Relaxed structures: Pm-3m HfRu(100) on I222 Ag2BaSnS4(001)

5 cells of HfRu(100) on 1 of Ag2BaSnS4(001), with [02-1] along [100]; the film is strained by −0.7% and −4.9% in the plane and +2.0% along its normal. The learned potential PET-MAD placed the film on the substrate, for up to three pairs of terminations. DFT then relaxed up to 6 Å on each side of the interface, with the rest of the substrate held and the rest of the film rigid, and the same atoms of each slab alone.

The interface (12 Ag, 6 Ba, 20 Hf, 20 Ru, 24 S and 6 Sn atoms), relaxed in r2SCAN+rVV10:
88
Lattice="6.8451 0 0 0 7.1502 0 0 0 50.4" pbc="T T F"
S 4.918 1.414 6.946
S 1.908 5.763 6.945
Ag 6.836 0.015 7.015
Sn 3.416 0.009 8.192
Ba 0.001 3.582 8.455
S 4.763 5.752 9.649
S 2.076 1.412 9.661
Ag 6.844 0.006 9.972
Ag 3.42 3.58 10.782
S 5.463 2.164 11.008
S 1.377 4.994 11.01
Ba 3.423 0 12.366
Sn 0 3.575 12.366
S 1.39 2.184 13.744
S 5.455 4.966 13.744
Ag 3.423 3.575 13.889
Ag 0 0 14.887
S 4.813 1.391 15.032
S 2.032 5.759 15.032
Sn 3.423 0 16.41
Ba 0 3.575 16.41
S 2.032 1.391 17.789
S 4.813 5.759 17.789
Ag 0 0 17.934
Ag 3.423 3.575 18.932
S 5.455 2.184 19.076
S 1.39 4.966 19.076
Ba 3.423 0 20.455
Sn 0 3.575 20.455
S 1.39 2.184 21.834
S 5.455 4.966 21.834
Ag 3.423 3.575 21.978
Ag 0 0 22.976
S 4.813 1.391 23.121
S 2.032 5.759 23.121
Sn 3.423 0 24.5
Ba 0 3.575 24.5
S 1.991 1.39 25.848
S 4.835 5.684 25.781
Ag 6.795 0.009 26.221
Ag 3.316 3.429 27.214
S 5.493 2.211 27.479
S 1.232 4.782 27.475
Ba 3.388 6.969 28.189
Sn 6.588 3.675 29.214
Ag 3.643 3.925 30.006
S 2.031 1.223 30.478
S 5.258 6.912 30.519
Hf 5.614 4.72 32.022
Hf 4.263 1.744 32.094
Hf 1.565 3.276 32.122
Hf 3.007 6.222 32.108
Hf 0.228 0.406 32.183
Ru 6.364 2.554 33.724
Ru 0.879 5.413 33.738
Ru 3.626 3.986 33.759
Ru 2.283 1.134 33.856
Ru 4.978 6.848 33.858
Hf 1.572 3.269 35.433
Hf 5.683 4.699 35.413
Hf 0.204 0.408 35.462
Hf 4.318 1.848 35.451
Hf 2.937 6.12 35.453
Ru 2.257 1.127 37.086
Ru 6.366 2.559 37.072
Ru 3.626 3.985 37.073
Ru 0.885 5.409 37.071
Ru 4.997 6.839 37.085
Hf 0.204 0.408 38.747
Hf 4.311 1.838 38.747
Hf 1.573 3.268 38.747
Hf 5.68 4.698 38.747
Hf 2.942 6.128 38.747
Ru 2.256 1.126 40.312
Ru 6.364 2.556 40.312
Ru 3.626 3.986 40.312
Ru 0.887 5.416 40.312
Ru 4.995 6.846 40.312
Hf 0.204 0.412 42.045
Hf 4.311 1.842 42.045
Hf 1.573 3.272 42.045
Hf 5.68 4.702 42.045
Hf 2.942 6.132 42.045
Ru 2.256 1.129 43.419
Ru 6.363 2.559 43.419
Ru 3.625 3.99 43.419
Ru 0.887 5.42 43.419
Ru 4.994 6.85 43.419

The slab of I222 Ag2BaSnS4(001) alone (12 Ag, 6 Ba, 24 S and 6 Sn atoms), relaxed in r2SCAN+rVV10:
48
Lattice="6.8451 0 0 0 7.1502 0 0 0 36" pbc="T T F"
S 4.918 1.414 6.515
S 1.908 5.763 6.514
Ag 6.836 0.015 6.584
Sn 3.416 0.009 7.761
Ba 0.001 3.582 8.024
S 2.076 1.412 9.23
S 4.763 5.752 9.218
Ag 6.844 0.006 9.541
Ag 3.42 3.58 10.351
S 5.463 2.164 10.577
S 1.377 4.994 10.579
Ba 3.423 0 11.935
Sn 0 3.575 11.935
S 1.39 2.184 13.313
S 5.455 4.966 13.313
Ag 3.423 3.575 13.458
Ag 0 0 14.456
S 4.813 1.391 14.601
S 2.032 5.759 14.601
Sn 3.423 0 15.979
Ba 0 3.575 15.979
S 2.032 1.391 17.358
S 4.813 5.759 17.358
Ag 0 0 17.503
Ag 3.423 3.575 18.501
S 5.455 2.184 18.645
S 1.39 4.966 18.645
Ba 3.423 0 20.024
Sn 0 3.575 20.024
S 1.39 2.184 21.403
S 5.455 4.966 21.403
Ag 3.423 3.575 21.547
Ag 0 0 22.545
S 4.813 1.391 22.69
S 2.032 5.759 22.69
Sn 3.423 0 24.069
Ba 0 3.575 24.069
S 2.044 1.415 25.425
S 4.801 5.734 25.422
Ag 0.001 7.148 25.667
Ag 3.419 3.575 26.445
S 5.5 2.164 26.776
S 1.346 4.982 26.786
Ba 3.429 7.145 27.986
Sn 0.001 3.568 28.239
Ag 3.416 3.57 29.422
S 1.502 2.167 29.486
S 5.338 4.97 29.481

The strained slab of Pm-3m HfRu(100) alone (20 Hf and 20 Ru atoms), relaxed in r2SCAN+rVV10:
40
Lattice="6.8451 0 0 0 7.1502 0 0 0 25.6" pbc="T T F"
Hf 0.197 0.385 7.213
Hf 4.305 1.815 7.214
Hf 1.565 3.244 7.214
Hf 5.671 4.678 7.214
Hf 2.933 6.105 7.214
Ru 2.248 1.085 8.761
Ru 6.356 2.515 8.761
Ru 3.618 3.945 8.761
Ru 0.88 5.375 8.761
Ru 4.987 6.805 8.761
Hf 0.196 0.37 10.486
Hf 4.303 1.8 10.486
Hf 1.565 3.229 10.487
Hf 5.672 4.66 10.487
Hf 2.934 6.09 10.486
Ru 2.249 1.083 12.078
Ru 6.356 2.514 12.078
Ru 3.618 3.943 12.078
Ru 0.88 5.374 12.078
Ru 4.987 6.804 12.078
Hf 0.196 0.371 13.77
Hf 4.303 1.801 13.77
Hf 1.565 3.231 13.77
Hf 5.672 4.661 13.77
Hf 2.934 6.091 13.77
Ru 2.248 1.089 15.334
Ru 6.355 2.519 15.334
Ru 3.617 3.949 15.334
Ru 0.879 5.379 15.334
Ru 4.986 6.809 15.334
Hf 0.196 0.375 17.067
Hf 4.303 1.805 17.067
Hf 1.565 3.235 17.067
Hf 5.672 4.665 17.067
Hf 2.934 6.095 17.067
Ru 2.248 1.092 18.441
Ru 6.355 2.522 18.441
Ru 3.616 3.953 18.441
Ru 0.878 5.382 18.441
Ru 4.986 6.812 18.441

The interface (12 Ag, 6 Ba, 20 Hf, 20 Ru, 24 S and 6 Sn atoms), relaxed in r2SCAN+rVV10:
88
Lattice="6.8451 0 0 0 7.1502 0 0 0 50.4" pbc="T T F"
S 4.918 1.414 7.241
S 1.908 5.763 7.24
Ag 6.836 0.015 7.31
Sn 3.416 0.009 8.486
Ba 0.001 3.582 8.75
S 4.763 5.752 9.944
S 2.076 1.412 9.956
Ag 6.844 0.006 10.266
Ag 3.42 3.58 11.076
S 5.463 2.164 11.302
S 1.377 4.994 11.304
Ba 3.423 0 12.66
Sn 0 3.575 12.66
S 1.39 2.184 14.039
S 5.455 4.966 14.039
Ag 3.423 3.575 14.184
Ag 0 0 15.182
S 4.813 1.391 15.326
S 2.032 5.759 15.326
Sn 3.423 0 16.705
Ba 0 3.575 16.705
S 2.032 1.391 18.084
S 4.813 5.759 18.084
Ag 0 0 18.228
Ag 3.423 3.575 19.226
S 5.455 2.184 19.371
S 1.39 4.966 19.371
Ba 3.423 0 20.75
Sn 0 3.575 20.75
S 1.39 2.184 22.128
S 5.455 4.966 22.128
Ag 3.423 3.575 22.273
Ag 0 0 23.271
S 4.813 1.391 23.415
S 2.032 5.759 23.415
Sn 3.423 0 24.794
Ba 0 3.575 24.794
S 1.969 1.407 26.091
S 4.816 5.742 26.151
Ag 0.021 7.079 26.464
Ag 3.459 3.65 27.326
S 5.503 2.286 27.508
S 1.389 4.877 27.778
Ba 3.402 0.171 28.573
Sn 6.732 3.488 29.297
S 5.18 5.35 29.893
Ag 2.723 3.373 30.019
S 1.08 0.367 30.637
Ru 0.494 2.506 31.66
Ru 5.944 6.767 31.699
Ru 3.109 1.066 31.775
Ru 4.65 4.104 31.821
Ru 1.82 5.495 31.756
Hf 5.279 1.836 33.178
Hf 2.555 3.239 33.195
Hf 1.159 0.388 33.341
Hf 6.676 4.686 33.268
Hf 3.892 6.112 33.282
Ru 0.49 2.532 34.936
Ru 3.235 1.11 34.955
Ru 4.594 3.95 34.951
Ru 1.861 5.386 34.961
Ru 5.959 6.835 34.956
Hf 5.279 1.825 36.534
Hf 2.542 3.248 36.536
Hf 1.169 0.395 36.567
Hf 6.643 4.68 36.551
Hf 3.909 6.109 36.555
Ru 3.223 1.107 38.209
Ru 0.485 2.537 38.209
Ru 4.592 3.967 38.209
Ru 1.854 5.397 38.209
Ru 5.961 6.827 38.209
Hf 1.171 0.392 39.847
Hf 5.278 1.822 39.847
Hf 2.54 3.252 39.847
Hf 6.647 4.682 39.847
Hf 3.909 6.112 39.847
Ru 3.222 1.11 41.549
Ru 0.484 2.54 41.549
Ru 4.591 3.97 41.549
Ru 1.853 5.4 41.549
Ru 5.96 6.83 41.549
Hf 1.172 0.392 43.164
Hf 5.279 1.822 43.164
Hf 2.541 3.252 43.164
Hf 6.649 4.682 43.164
Hf 3.91 6.112 43.164

The strained slab of Pm-3m HfRu(100) alone (20 Hf and 20 Ru atoms), relaxed in r2SCAN+rVV10:
40
Lattice="6.8451 0 0 0 7.1502 0 0 0 25.6" pbc="T T F"
Ru 3.226 1.117 7.163
Ru 0.487 2.547 7.163
Ru 4.595 3.977 7.163
Ru 1.857 5.407 7.163
Ru 5.964 6.837 7.163
Hf 1.172 0.403 8.525
Hf 5.279 1.833 8.525
Hf 2.541 3.263 8.525
Hf 6.648 4.693 8.525
Hf 3.91 6.123 8.525
Ru 3.225 1.118 10.257
Ru 0.487 2.548 10.257
Ru 4.594 3.978 10.257
Ru 1.856 5.409 10.257
Ru 5.963 6.838 10.257
Hf 1.171 0.405 11.821
Hf 5.278 1.835 11.821
Hf 2.54 3.265 11.821
Hf 6.647 4.695 11.821
Hf 3.909 6.125 11.821
Ru 3.224 1.12 13.491
Ru 0.486 2.55 13.491
Ru 4.593 3.98 13.491
Ru 1.855 5.41 13.491
Ru 5.963 6.84 13.491
Hf 1.173 0.405 15.13
Hf 5.28 1.835 15.13
Hf 2.542 3.265 15.13
Hf 6.649 4.695 15.13
Hf 3.911 6.125 15.13
Ru 3.223 1.123 16.831
Ru 0.485 2.553 16.831
Ru 4.593 3.983 16.831
Ru 1.854 5.413 16.831
Ru 5.962 6.843 16.831
Hf 1.174 0.405 18.447
Hf 5.281 1.835 18.447
Hf 2.543 3.265 18.447
Hf 6.65 4.695 18.447
Hf 3.912 6.125 18.447
